Relaxed structures from a DFT study of an O vacancy in amorphous In-Zn oxide (In:Zn = 5:1)

They can include metastable forms and reference structures, such as a clean host or a free molecule. Learned potentials proposed many of the starting structures, and made any amorphous part.

A periodic cell (In60O101Zn12), relaxed in HSE06:
173
Lattice="13.2524 0 0 0 13.2524 0 0 0 13.2524" pbc="T T T"
In 6.808 9.699 0.014
O 4.241 2.273 0.113
O 12.154 5.471 0.127
O 1.535 6.813 0.13
In 10.739 7.007 0.108
In 7.428 6.446 0.376
Zn 4.24 11.596 0.448
O 6.466 4.619 0.518
O 4.726 9.718 0.542
O 11.351 2.823 0.709
In 10.025 11.441 0.704
O 8.786 0.002 0.797
O 1.713 4.019 0.766
O 5.972 12.714 0.757
Zn 9.763 4.351 1.088
O 4.089 6.944 1.094
O 3.046 12.864 1.341
O 11.695 10.331 1.369
O 8.234 10.579 1.357
O 6.94 8.158 1.541
O 1.571 9.192 1.451
In 0.118 7.699 1.597
In 4.765 1.006 1.718
In 10.097 1.381 1.718
In 2.622 5.634 1.673
In 12.914 12.053 1.746
In 1.66 2.181 1.75
In 12.654 4.461 1.851
O 8.467 5.753 2.096
O 11.314 7.498 2.055
Zn 5.062 8.286 2.075
O 10.995 12.792 2.142
O 8.838 2.987 2.221
In 7.036 4.07 2.441
In 7.169 12.131 2.437
O 0.564 0.565 2.521
O 0.68 6.028 2.722
O 5.969 2.316 2.927
O 10.88 4.717 2.935
Zn 11.052 9.34 2.87
Zn 7.864 9.172 2.958
O 3.224 1.729 3.061
O 0.387 3.207 3.122
O 0.758 11.411 3.4
In 2.451 12.878 3.377
O 3.055 4.691 3.471
In 9.967 6.528 3.503
In 1.9 9.637 3.472
O 5.487 12.999 3.537
O 8.345 0.044 3.662
O 6.7 10.482 3.685
O 10.886 1.672 3.773
O 9.392 8.493 3.836
O 3.393 11.035 3.819
O 13.107 8.918 4.02
In 4.371 3.239 4.149
O 5.971 4.7 4.086
In 12.968 1.464 4.249
In 9.774 3.398 4.234
Zn 1.249 4.633 4.255
O 10.759 10.716 4.297
In 10.241 12.848 4.335
In 4.518 7.878 4.512
In 6.782 1.075 4.684
In 5.189 11.247 4.878
O 8.841 5.436 4.999
In 12.732 10.943 5.002
O 2.457 8.334 5.074
O 1.717 0.619 5.153
O 11.238 7.124 5.331
O 12.199 13.014 5.319
O 8.244 2.481 5.395
In 0.151 7.506 5.514
O 0.239 2.922 5.687
In 6.864 5.449 5.737
O 5.114 1.753 5.835
O 1.179 5.762 5.841
In 10.341 9.111 5.771
O 10.649 3.872 6.138
O 4.901 6.443 6.051
O 5.016 9.284 6.102
O 3.405 3.766 6.155
O 6.407 12.526 6.221
O 1.157 10.601 6.265
O 9.606 12.845 6.355
In 1.986 2.289 6.55
O 3.759 11.679 6.575
In 10.026 5.817 6.738
In 1.826 12.515 6.704
In 2.987 5.908 6.805
In 2.99 9.6 6.802
O 8.662 9.678 6.786
O 11.663 10.543 6.862
In 8.112 11.644 6.974
O 7.531 6.838 7.232
In 9.104 2.719 7.271
In 12.266 3.28 7.308
In 4.932 3.11 7.448
O 6.653 4.149 7.374
In 11.425 12.853 7.388
In 4.85 0.013 7.504
O 0.131 8.186 7.531
In 5.573 7.809 7.621
O 2.781 0.815 7.804
O 10.459 7.545 7.823
O 11.075 1.705 7.903
O 3.339 7.765 7.911
O 0.211 12.648 8.065
In 0.024 10.24 8.182
O 12.521 5.05 8.349
O 0.796 2.677 8.377
O 9.312 4.604 8.421
In 8.625 8.359 8.436
O 2.983 4.846 8.619
O 5.331 1.669 8.84
In 12.266 7.053 8.843
O 2.112 10.062 8.797
O 8.549 1.639 8.858
In 7.297 5.299 9.045
O 6.669 8.94 9.028
O 7.691 11.775 8.96
In 1.072 4.556 9.337
O 5.545 6.417 9.285
O 4.627 12.298 9.413
O 10.892 12.491 9.408
In 1.104 0.91 9.484
In 2.394 8.21 9.808
Zn 7.071 2.11 9.867
In 6.121 10.828 9.874
In 10.339 1.364 9.969
O 8.609 6.647 10.02
O 0.902 6.723 9.979
Zn 4.054 5.522 10.14
O 9.445 9.476 10.084
O 12.606 10.099 10.156
In 9.226 11.604 10.376
O 4.542 9.707 10.518
In 2.941 11.096 10.521
O 2.647 1.785 10.612
O 6.985 3.918 10.613
In 9.963 5.117 10.615
Zn 5.463 7.926 10.638
O 1.297 12.434 10.629
In 4.386 0.731 10.702
O 12.442 1.04 10.78
O 11.455 6.704 10.784
O 10.774 3.255 10.919
In 12.472 12.126 10.986
O 3.636 7.209 11.134
O 9.019 0.259 11.229
Zn 8.482 8.111 11.235
O 0.628 4.128 11.332
In 11.176 9.214 11.365
O 6.205 1.374 11.528
O 3.998 4.274 11.509
O 2.044 9.467 11.698
O 7.232 11.138 11.734
In 0.181 6.264 11.913
O 10.732 11.263 11.978
O 3.637 12.436 12.005
In 12.446 2.67 12.138
O 6.774 7.883 12.115
In 2.478 3.117 12.239
In 5.703 3.442 12.267
In 7.412 13.205 12.495
O 12.588 8.288 12.735
O 9.633 8.575 12.712
Zn 1.841 13.099 12.682
O 9.307 5.54 12.753
Zn 0.596 9.892 12.943
O 1.031 1.645 13.015
In 3.161 8.206 12.98
O 0.289 11.826 13.025

A periodic cell (In60O101Zn12), relaxed in r2SCAN:
173
Lattice="13.2524 0 0 0 13.2524 0 0 0 13.2524" pbc="T T T"
O 12.206 5.412 0.001
In 6.805 9.663 0.003
O 4.335 2.309 0.13
O 4.707 9.891 0.204
In 7.452 6.485 0.356
Zn 4.249 11.724 0.366
O 6.406 4.687 0.491
In 10.084 11.457 0.625
O 11.334 2.843 0.706
O 6.029 12.707 0.769
O 8.807 13.223 0.789
O 1.798 4.107 0.876
Zn 9.765 4.323 1.12
O 1.503 9.324 1.295
O 3.091 12.972 1.343
O 6.798 8.127 1.391
O 8.369 10.503 1.425
O 11.699 10.223 1.515
In 10.129 1.361 1.705
In 12.997 11.991 1.739
In 4.815 1.05 1.75
In 1.671 2.204 1.753
In 12.666 4.566 1.839
In 2.345 5.904 1.832
In 12.968 8.263 1.869
O 10.95 7.608 1.966
O 8.392 5.737 2.135
O 11.062 12.757 2.086
O 8.814 2.952 2.215
O 3.491 7.647 2.314
In 7.005 4.105 2.404
In 7.289 12.067 2.436
O 0.598 0.562 2.536
O 0.402 6.31 2.612
Zn 10.288 9.48 2.688
O 10.855 4.732 2.874
O 5.987 2.388 3.005
Zn 7.397 8.754 3.019
O 3.252 1.855 3.087
O 0.396 3.281 3.131
In 2.273 9.421 3.272
O 0.909 11.298 3.314
In 2.461 12.837 3.364
In 9.921 6.55 3.475
O 5.592 13.019 3.479
O 8.432 0.052 3.639
O 3.047 5.039 3.672
O 3.533 11.022 3.688
O 10.946 1.654 3.768
O 5.788 4.921 3.932
O 6.866 10.488 3.948
O 9.135 8.469 3.967
O 0.098 8.855 3.969
In 4.33 6.966 4.115
In 4.338 3.322 4.204
In 9.793 3.39 4.183
In 13.043 1.457 4.277
O 10.76 10.645 4.264
In 10.332 12.803 4.29
Zn 1.234 4.483 4.431
O 6.363 7.685 4.377
In 6.844 1.104 4.654
In 12.827 10.813 4.861
In 5.184 11.394 4.868
O 8.882 5.385 4.976
O 2.803 8.286 5.019
O 1.806 0.624 5.156
O 11.248 7.099 5.229
O 12.295 12.923 5.253
O 8.248 2.522 5.391
In 6.906 5.915 5.377
In 0.127 7.436 5.465
Zn 6.996 9.173 5.503
O 0.417 2.927 5.688
O 5.2 1.85 5.843
In 10.376 9.07 5.778
O 1.136 5.725 5.896
O 10.782 3.827 6.05
O 4.845 6.327 6.143
O 3.489 3.803 6.208
O 1.216 10.549 6.203
O 6.467 12.66 6.193
O 9.673 12.937 6.327
O 5.302 9.537 6.466
O 3.795 11.785 6.483
In 2.163 2.296 6.653
In 10.094 5.733 6.716
In 3.123 9.603 6.713
O 8.519 9.687 6.653
In 1.822 12.49 6.699
O 11.689 10.513 6.801
In 2.945 5.89 6.904
In 8.156 11.775 6.97
In 9.29 2.534 7.181
O 7.482 6.837 7.194
In 12.376 3.301 7.28
In 5.439 3.373 7.323
In 11.506 12.786 7.344
In 4.879 0.138 7.485
O 0.078 8.139 7.474
O 10.424 7.581 7.684
In 5.475 7.774 7.689
O 2.772 0.753 7.894
O 11.202 1.674 7.866
O 3.311 7.796 7.918
In 0.093 10.187 8.124
O 0.231 12.622 8.074
O 9.144 4.469 8.192
O 0.845 2.744 8.399
O 12.421 5.091 8.357
In 8.614 8.305 8.42
O 2.878 4.962 8.742
O 2.157 10.131 8.715
O 8.619 1.515 8.79
O 5.41 1.779 8.792
In 7.199 5.215 8.809
In 12.223 7.108 8.899
O 7.735 11.757 8.938
O 6.725 8.863 9.094
O 5.533 6.368 9.298
In 0.986 4.649 9.403
O 4.704 12.367 9.382
O 10.912 12.45 9.375
In 1.108 0.963 9.498
Zn 7.161 2.053 9.802
In 6.133 10.805 9.799
O 8.585 6.521 9.917
In 2.501 8.292 9.865
In 10.4 1.293 9.956
O 0.907 6.829 10.024
O 9.494 9.437 10.002
O 12.672 10.086 10.119
Zn 4 5.592 10.212
O 4.488 9.681 10.249
In 2.994 11.184 10.441
In 9.245 11.537 10.382
In 4.41 0.853 10.619
O 7.379 3.907 10.621
Zn 5.514 7.938 10.644
O 1.315 12.476 10.624
O 2.626 1.842 10.669
In 9.446 4.769 10.721
O 12.466 1.064 10.784
O 11.445 6.982 10.834
O 10.744 3.207 10.886
In 12.501 12.108 10.931
O 9.06 0.21 11.232
O 3.755 7.279 11.24
Zn 8.556 8.018 11.153
In 11.243 9.13 11.301
O 0.689 4.19 11.403
O 4.155 4.186 11.408
O 6.282 1.413 11.475
O 2.112 9.557 11.639
O 7.265 11.11 11.698
O 10.792 11.198 11.946
O 3.648 12.565 11.941
In 0.351 6.42 12.028
O 6.851 7.868 12.029
In 12.459 2.758 12.141
In 2.551 3.224 12.292
In 5.833 3.413 12.25
In 7.418 13.177 12.47
Zn 1.829 13.199 12.575
O 9.648 8.538 12.654
O 9.265 5.453 12.788
Zn 0.646 9.943 12.814
O 12.684 8.302 12.856
O 1.05 1.728 13.024
O 0.275 11.87 12.987
O 1.987 6.78 13.239
In 10.783 6.93 13.207
In 3.235 8.439 13.153

A periodic cell (In60O101Zn12), relaxed in HSE06:
173
Lattice="13.2524 0 0 0 13.2524 0 0 0 13.2524" pbc="T T T"
O 12.227 5.443 0.012
O 4.338 2.303 0.132
O 4.709 9.882 0.205
In 7.451 6.478 0.369
Zn 4.271 11.734 0.357
O 6.45 4.658 0.483
In 10.072 11.486 0.62
O 8.853 0.026 0.741
O 11.351 2.856 0.698
O 6.045 12.733 0.776
O 1.847 4.106 0.875
Zn 9.764 4.341 1.142
O 1.505 9.316 1.321
O 6.835 8.135 1.377
O 8.325 10.565 1.371
O 3.113 12.975 1.355
O 11.674 10.252 1.49
In 10.151 1.383 1.698
In 12.976 12.002 1.74
In 4.81 1.056 1.753
In 1.672 2.224 1.761
In 12.661 4.582 1.842
In 2.37 5.899 1.824
In 13.001 8.236 1.882
O 10.989 7.597 1.975
O 8.389 5.734 2.141
O 11.059 12.776 2.089
O 8.835 2.959 2.235
O 3.495 7.632 2.328
In 7.016 4.09 2.407
In 7.266 12.061 2.446
O 0.599 0.576 2.534
O 0.43 6.295 2.595
Zn 10.338 9.475 2.689
O 10.861 4.75 2.885
O 5.995 2.376 2.988
Zn 7.376 8.746 3.029
O 3.254 1.872 3.084
O 0.395 3.298 3.123
In 2.279 9.438 3.28
O 0.882 11.307 3.307
In 2.436 12.846 3.347
In 9.91 6.563 3.47
O 5.602 13.024 3.484
O 8.427 0.014 3.645
O 3.077 5.039 3.668
O 3.508 11.055 3.696
O 10.956 1.662 3.764
O 9.141 8.486 3.928
O 6.819 10.48 3.95
O 5.829 4.873 3.957
O 0.116 8.845 3.986
In 4.31 6.987 4.134
In 4.353 3.317 4.208
In 9.818 3.397 4.19
In 13.043 1.46 4.272
O 10.784 10.648 4.264
In 10.335 12.806 4.285
Zn 1.253 4.509 4.414
O 6.348 7.675 4.385
In 6.857 1.11 4.641
In 12.837 10.817 4.87
In 5.163 11.424 4.858
O 8.872 5.404 4.969
O 2.854 8.35 5.009
O 1.799 0.616 5.15
O 11.223 7.142 5.234
O 12.288 12.93 5.246
O 8.295 2.49 5.378
In 6.893 5.916 5.382
In 0.083 7.449 5.501
Zn 6.953 9.18 5.514
O 0.409 2.925 5.686
O 5.23 1.866 5.82
In 10.361 9.098 5.761
O 1.163 5.775 5.863
O 10.789 3.86 6.054
O 4.824 6.325 6.138
O 3.478 3.778 6.213
O 1.219 10.551 6.219
O 6.456 12.655 6.199
O 9.686 12.87 6.318
O 5.296 9.525 6.517
O 3.794 11.78 6.485
In 2.145 2.289 6.646
O 8.514 9.679 6.643
In 10.052 5.743 6.707
In 3.129 9.602 6.73
In 1.822 12.489 6.687
O 11.704 10.5 6.791
In 2.945 5.87 6.916
In 8.142 11.767 6.961
In 9.286 2.559 7.182
O 7.461 6.838 7.195
In 12.373 3.3 7.278
In 5.441 3.353 7.321
In 11.508 12.79 7.338
In 4.873 0.119 7.492
O 0.047 8.134 7.498
O 10.404 7.548 7.702
In 5.464 7.757 7.703
O 11.189 1.682 7.846
O 2.769 0.749 7.871
O 3.303 7.786 7.92
O 9.103 4.473 8.144
In 0.088 10.181 8.129
O 0.232 12.633 8.053
O 0.839 2.73 8.398
O 12.455 5.076 8.364
In 8.608 8.305 8.418
O 2.857 4.967 8.75
O 2.147 10.108 8.726
O 8.624 1.542 8.784
O 5.404 1.751 8.779
In 7.197 5.21 8.809
In 12.211 7.078 8.908
O 7.735 11.713 8.921
O 6.728 8.845 9.104
O 5.537 6.356 9.301
In 0.984 4.63 9.422
O 4.703 12.354 9.383
O 10.909 12.463 9.366
In 1.117 0.954 9.49
Zn 7.149 2.032 9.801
In 6.132 10.792 9.8
In 10.388 1.289 9.947
O 8.597 6.475 9.934
In 2.499 8.277 9.865
O 0.914 6.815 10.043
O 9.489 9.434 9.997
O 12.652 10.119 10.113
Zn 4.001 5.583 10.216
O 4.486 9.684 10.248
In 2.982 11.167 10.444
In 9.245 11.533 10.361
In 4.41 0.826 10.618
O 7.36 3.892 10.627
Zn 5.523 7.93 10.65
O 1.304 12.471 10.611
O 2.632 1.812 10.676
O 12.457 1.065 10.782
In 9.385 4.724 10.786
O 11.477 7.037 10.838
O 10.713 3.192 10.899
In 12.492 12.118 10.929
O 9.023 0.197 11.183
O 3.756 7.285 11.233
Zn 8.576 7.992 11.151
In 11.244 9.152 11.299
O 0.682 4.168 11.409
O 4.147 4.179 11.42
O 6.265 1.399 11.479
O 2.107 9.549 11.641
O 7.241 11.113 11.691
O 10.78 11.218 11.94
O 3.633 12.546 11.933
In 0.366 6.442 12.039
O 6.869 7.857 12.035
In 12.456 2.747 12.132
In 2.554 3.206 12.294
In 5.813 3.398 12.259
In 7.426 13.173 12.47
O 9.673 8.534 12.64
Zn 1.822 13.203 12.568
O 9.281 5.475 12.809
Zn 0.652 9.949 12.838
O 12.695 8.309 12.877
O 1.056 1.736 13.037
O 0.273 11.876 12.998
In 3.239 8.445 13.134
O 2.002 6.793 13.244
In 10.81 6.952 13.208
In 6.804 9.66 13.242
